Relaxed surfaces of TiReW2 (F-43m)

Miller indices refer to the conventional cell with roughly a = 6.3 Å. A slab's termination, or an adsorbate's site, needn't be the most stable one. Unless it was free, the lattice is the bulk crystal's, which may come from another functional.

A (110) slab (7 Re, 7 Ti and 14 W atoms), relaxed in r2SCAN:
28
Lattice="4.4349 0 0 0 6.2719 0 0 0 28.0447" pbc="T T F"
Ti 0 0.024 7.314
W 2.217 4.678 7.382
Re 2.217 1.598 7.482
W 0 3.133 7.495
W 0 1.559 9.589
Ti 2.217 3.139 9.604
Re 0 4.713 9.566
W 2.217 6.263 9.566
Re 2.217 1.565 11.803
W 0 3.132 11.819
W 2.217 4.704 11.801
Ti 0 6.27 11.807
W 0 1.565 14.022
Ti 2.217 3.133 14.022
Re 0 4.699 14.022
W 2.217 6.266 14.022
Re 2.217 1.565 16.242
W 0 3.132 16.226
W 2.217 4.704 16.244
Ti 0 6.27 16.238
Ti 2.217 3.139 18.44
W 0 1.559 18.456
Re 0 4.713 18.479
W 2.217 6.263 18.479
W 0 3.133 20.55
Re 2.217 1.598 20.563
Ti 0 0.024 20.731
W 2.217 4.678 20.663

A (111) slab (4 Re, 4 Ti and 8 W atoms), relaxed in r2SCAN with the first 6 atoms held:
16
Lattice="4.4349 0 0 -2.2175 3.8407 0 0 0 28.3191" pbc="T T F"
W 2.217 1.28 11.896
Re 0 0 12.802
Ti 0 2.56 13.707
W 2.217 1.28 14.612
W 0 0 15.517
Re 0 2.56 16.423
W 0 0 7.632
W 0 2.56 8.393
Re 2.217 1.28 8.998
Ti 0 0 10.111
W 0 2.56 10.979
Ti 2.217 1.28 17.334
W 0 0 18.233
W 0 2.56 19.175
Re 2.217 1.28 19.905
Ti 0 0 20.808

A (331) slab (8 Re, 8 Ti and 16 W atoms), relaxed in r2SCAN with the first 12 atoms held:
32
Lattice="4.4349 0 0 2.2175 9.6657 0 0 0 25.8913" pbc="T T F"
Re 2.217 8.648 10.967
Ti 4.435 7.122 11.327
W 2.217 5.596 11.687
W 4.435 4.07 12.046
Re 2.217 2.544 12.406
Ti 4.435 1.017 12.766
W 4.435 9.157 13.126
W 2.217 7.631 13.485
Re 4.435 6.105 13.845
Ti 2.217 4.578 14.205
W 4.435 3.052 14.564
W 2.217 1.526 14.924
W 2.217 4.472 7.608
W 4.435 2.966 7.891
Re 2.217 1.537 8.219
Ti 2.217 9.631 8.403
W 4.435 8.099 8.817
W 2.217 6.63 9.246
Re 4.435 5.096 9.416
Ti 2.217 3.558 9.927
W 4.435 2.017 10.253
W 2.217 0.476 10.594
Re 4.435 0.034 15.291
Ti 4.435 8.145 15.625
W 2.217 6.616 15.983
W 4.435 5.068 16.389
Re 2.217 3.571 16.651
Ti 4.435 2.099 17.153
W 2.217 0.531 17.425
W 2.217 8.672 17.654
Re 4.435 7.203 17.959
Ti 2.217 5.67 18.368

A (311) slab (14 Re, 14 Ti and 28 W atoms), relaxed in r2SCAN with the first 22 atoms held:
56
Lattice="7.6815 0 0 2.5605 8.4922 0 0 0 27.9774" pbc="T T F"
W 7.681 2.316 11.625
W 8.962 6.562 11.625
Ti 5.121 3.088 12.098
Ti 6.401 7.334 12.098
Re 2.56 3.86 12.57
Re 3.841 8.106 12.57
W 6.401 0.386 13.043
W 7.681 4.632 13.043
W 3.841 1.158 13.516
W 5.121 5.404 13.516
Ti 1.28 1.93 13.989
Ti 2.56 6.176 13.989
Re 6.401 2.702 14.461
Re 7.681 6.948 14.461
W 3.841 3.474 14.934
W 5.121 7.72 14.934
W 0 0 15.407
W 1.28 4.246 15.407
Ti 5.121 0.772 15.88
Ti 6.401 5.018 15.88
Re 2.56 1.544 16.353
Re 3.841 5.79 16.353
W 2.501 3.874 7.604
W 7.799 4.599 7.99
W 6.855 0.236 8.06
Ti 3.877 1.125 8.303
Ti 5.16 5.403 8.31
Re 1.271 1.929 8.811
Re 2.521 6.19 8.811
W 6.438 2.666 9.283
W 7.696 6.963 9.289
W 3.839 3.469 9.682
W 5.099 7.732 9.65
Ti 8.942 4.253 10.242
Ti 2.575 8.483 10.291
Re 5.107 0.782 10.626
Re 6.373 5.02 10.646
W 2.568 1.528 11.141
W 3.857 5.798 11.142
W 7.69 2.321 16.834
W 8.964 6.553 16.836
W 5.14 3.069 17.326
W 6.437 7.337 17.322
Ti 2.551 3.864 17.719
Ti 3.848 8.104 17.725
Re 6.41 0.386 18.304
Re 7.67 4.63 18.279
W 3.838 1.168 18.701
W 5.113 5.399 18.691
W 1.299 1.965 19.242
W 2.574 6.127 19.245
Ti 6.361 2.761 19.659
Ti 7.625 6.916 19.683
Re 3.542 3.583 19.858
Re 4.984 7.757 19.851
W 2.589 8.486 20.395

A (210) slab (16 Re, 16 Ti and 32 W atoms), relaxed in r2SCAN:
64
Lattice="6.2719 0 0 0 14.0244 0 0 0 25.9595" pbc="T T F"
Ti 6.257 13.964 7.467
W 3.123 13.844 7.601
W 1.558 11.925 8.092
Re 4.702 11.955 8.161
Re 1.463 4.909 8.3
W 4.832 5.243 8.275
Ti 3.107 2.938 8.653
Ti 6.249 9.761 8.684
W 0.007 2.906 8.879
W 3.155 9.848 8.854
Re 1.547 0.723 9.437
W 4.693 0.733 9.423
W 1.617 7.663 9.366
Re 4.679 7.68 9.468
W 3.146 5.623 10.216
Ti 3.132 12.613 10.226
W 6.271 12.6 10.193
Ti 0.025 5.64 10.26
Re 1.564 10.483 10.835
W 1.568 3.484 10.883
Re 4.698 3.518 10.857
W 4.715 10.49 10.853
W 0.019 8.412 11.537
W 3.138 1.405 11.57
Ti 6.265 1.385 11.596
Ti 3.137 8.408 11.569
Re 1.58 6.316 12.313
W 4.704 6.321 12.322
W 1.561 13.318 12.281
Re 4.704 13.323 12.278
W 0 4.207 12.982
Ti 3.135 4.209 12.979
W 3.136 11.22 12.977
Ti 6.271 11.217 12.98
W 1.568 9.106 13.637
Re 4.716 9.111 13.646
Re 1.568 2.104 13.682
W 4.697 2.109 13.679
Ti 3.129 0.017 14.363
Ti 0.001 7.019 14.39
W 3.155 7.015 14.422
W 0.002 14.022 14.39
W 1.579 4.937 15.106
Re 4.7 4.944 15.124
Re 1.562 11.909 15.103
W 4.704 11.943 15.077
Ti 6.268 2.813 15.733
W 0.01 9.804 15.743
Ti 3.161 9.786 15.7
W 3.135 2.827 15.767
W 1.557 0.669 16.537
Re 4.683 0.679 16.523
Re 1.543 7.747 16.492
W 4.753 7.764 16.593
W 0.019 5.579 17.105
W 3.143 12.521 17.081
Ti 3.113 5.666 17.275
Ti 6.243 12.489 17.306
W 1.696 10.183 17.685
Re 4.599 10.518 17.66
Re 1.566 3.472 17.799
W 4.694 3.501 17.867
W 6.259 1.583 18.358
Ti 3.121 1.463 18.493

A (211) slab (8 Re, 8 Ti and 16 W atoms), relaxed in r2SCAN with the first 16 atoms held:
32
Lattice="4.4349 0 0 0 10.8633 0 0 0 23.7018" pbc="T T F"
W 2.217 1.811 9.931
Re 2.217 4.526 9.931
Ti 2.217 7.242 9.931
W 2.217 9.958 9.931
Re 0 0.905 11.211
Ti 0 3.621 11.211
W 0 6.337 11.211
W 0 9.053 11.211
Ti 2.217 0 12.491
W 2.217 2.716 12.491
W 2.217 5.432 12.491
Re 2.217 8.147 12.491
W 0 1.811 13.771
Re 0 4.526 13.771
Ti 0 7.242 13.771
W 0 9.958 13.771
Ti 2.217 3.79 7.423
W 2.217 6.469 7.512
Re 2.217 0.99 7.579
W 2.217 9.162 7.574
Ti 0 0.007 8.615
W 0 2.717 8.609
Re 0 8.157 8.628
W 0 5.444 8.685
W 2.217 9.058 15.027
Re 2.217 0.885 15.065
Ti 2.217 3.594 15.056
W 2.217 6.325 15.098
W 0 5.292 16.136
Re 0 8.029 16.095
W 0 2.605 16.183
Ti 0 10.703 16.272

A (221) slab (10 Re, 10 Ti and 20 W atoms), relaxed in r2SCAN with the first 16 atoms held:
40
Lattice="4.4349 0 0 0 13.3047 0 0 0 25.7159" pbc="T T F"
Re 2.217 2.957 11.029
W 0 9.609 11.029
Ti 0 1.478 11.551
W 2.217 8.131 11.551
W 2.217 0 12.074
Re 0 6.652 12.074
Ti 2.217 5.174 12.597
W 0 11.826 12.597
W 0 3.696 13.119
Re 2.217 10.348 13.119
W 2.217 2.217 13.642
Ti 0 8.87 13.642
Re 0 0.739 14.165
W 2.217 7.392 14.165
W 0 5.913 14.687
Ti 2.217 12.566 14.687
Ti 0 13.23 7.545
W 2.217 11.73 8.005
Ti 2.217 3.667 8.528
W 0 10.324 8.556
W 0 2.182 9.045
Re 2.217 8.874 9.05
Ti 0 7.372 9.388
W 2.217 0.734 9.471
W 2.217 5.939 10.001
Re 0 12.54 9.987
W 0 4.445 10.47
Ti 2.217 11.093 10.517
Re 2.217 4.461 15.225
W 0 11.037 15.383
Ti 0 2.986 15.699
W 2.217 9.567 15.705
Re 0 8.147 16.136
W 2.217 1.49 16.375
W 0 0.049 16.691
Ti 2.217 6.723 16.792
Re 2.217 11.928 16.991
W 0 5.223 17.255
W 2.217 3.773 17.662
Re 0 2.348 18.03

A (110) slab (4 Re, 4 Ti and 8 W atoms), relaxed in RPBE:
16
Lattice="4.4766 0 0 0 6.3309 0 0 0 21.4549" pbc="T T F"
Ti 0 0.022 7.309
W 2.238 4.714 7.388
Re 2.238 1.618 7.489
W 0 3.156 7.502
W 0 1.572 9.619
Ti 2.238 3.166 9.624
Re 0 4.758 9.591
W 2.238 6.318 9.56
Ti 0 0 11.831
W 2.238 4.737 11.835
Re 2.238 1.593 11.864
W 0 3.152 11.895
Re 0 4.784 13.965
W 2.238 6.321 13.953
W 0 1.548 14.067
Ti 2.238 3.187 14.146

A (110) slab with H added as an adsorbate (1 H, 8 Re, 8 Ti and 16 W atoms), relaxed in RPBE with the first 16 atoms held:
33
Lattice="4.4766 6.3309 0 -4.4766 6.3309 0 0 0 21.4549" pbc="T T F"
Ti 0 0.022 6.059
W -2.238 4.714 6.138
W 2.238 4.714 6.138
Ti 0 6.353 6.059
Re -2.238 7.949 6.239
Re 2.238 7.949 6.239
W 0 3.156 6.252
W 0 9.487 6.252
Re 0 4.758 8.341
W -2.238 6.318 8.31
W 2.238 6.318 8.31
Re 0 11.089 8.341
W 0 1.572 8.369
Ti -2.238 3.166 8.374
Ti 2.238 3.166 8.374
W 0 7.903 8.369
Ti 0.002 0.002 10.584
W -0.003 3.147 10.645
W -2.232 4.737 10.583
W 2.241 4.734 10.583
Ti 0.004 6.331 10.581
Re -2.234 7.922 10.615
Re 2.235 7.923 10.61
W 0.002 9.485 10.646
Re -0.005 4.786 12.713
W -2.207 6.321 12.729
W 2.248 6.305 12.704
Re -0.007 11.111 12.711
W -0.004 1.543 12.811
W 0.044 7.879 12.813
Ti -2.227 3.203 12.897
Ti 2.245 3.175 12.915
H -2.922 7.799 13.914

A (110) slab with H added as an adsorbate (1 H, 8 Re, 8 Ti and 16 W atoms), relaxed in RPBE with the first 16 atoms held:
33
Lattice="4.4766 6.3309 0 -4.4766 6.3309 0 0 0 21.4549" pbc="T T F"
Ti 0 0.022 6.059
W -2.238 4.714 6.138
W 2.238 4.714 6.138
Ti 0 6.353 6.059
Re -2.238 7.949 6.239
Re 2.238 7.949 6.239
W 0 3.156 6.252
W 0 9.487 6.252
Re 0 4.758 8.341
W -2.238 6.318 8.31
W 2.238 6.318 8.31
Re 0 11.089 8.341
W 0 1.572 8.369
Ti -2.238 3.166 8.374
Ti 2.238 3.166 8.374
W 0 7.903 8.369
W 0.006 3.155 10.648
W -2.236 4.737 10.59
W 2.24 4.735 10.582
Ti 0.002 6.328 10.584
Ti 4.475 6.331 10.578
Re -2.244 7.919 10.61
Re 2.237 7.921 10.61
W -0.002 9.482 10.643
Re 0.011 4.783 12.743
W -2.264 6.326 12.718
W 2.224 6.323 12.698
Re -0.025 11.112 12.71
W 0.009 1.538 12.817
W 0.007 7.89 12.809
Ti -2.241 3.177 12.898
Ti 2.221 3.183 12.895
H -1.424 4.852 13.89

A (110) slab with H added as an adsorbate (1 H, 8 Re, 8 Ti and 16 W atoms), relaxed in RPBE with the first 16 atoms held:
33
Lattice="4.4766 6.3309 0 -4.4766 6.3309 0 0 0 21.4549" pbc="T T F"
Ti 0 0.022 6.059
W -2.238 4.714 6.138
W 2.238 4.714 6.138
Ti 0 6.353 6.059
Re -2.238 7.949 6.239
Re 2.238 7.949 6.239
W 0 3.156 6.252
W 0 9.487 6.252
Re 0 4.758 8.341
W -2.238 6.318 8.31
W 2.238 6.318 8.31
Re 0 11.089 8.341
W 0 1.572 8.369
Ti -2.238 3.166 8.374
Ti 2.238 3.166 8.374
W 0 7.903 8.369
Ti 0 0 10.575
W 0.001 3.151 10.643
W -2.235 4.735 10.587
W 2.237 4.737 10.586
Ti 0.001 6.333 10.573
Re -2.239 7.921 10.612
Re 2.239 7.926 10.611
W -0.001 9.486 10.644
W -2.24 6.315 12.707
W 2.232 6.316 12.707
Re 0.004 11.149 12.709
W -0.006 1.557 12.835
Re 0.008 4.778 12.751
W 0.001 7.843 12.806
Ti -2.19 9.514 12.891
Ti 2.199 9.512 12.896
H -0.411 3.241 13.831
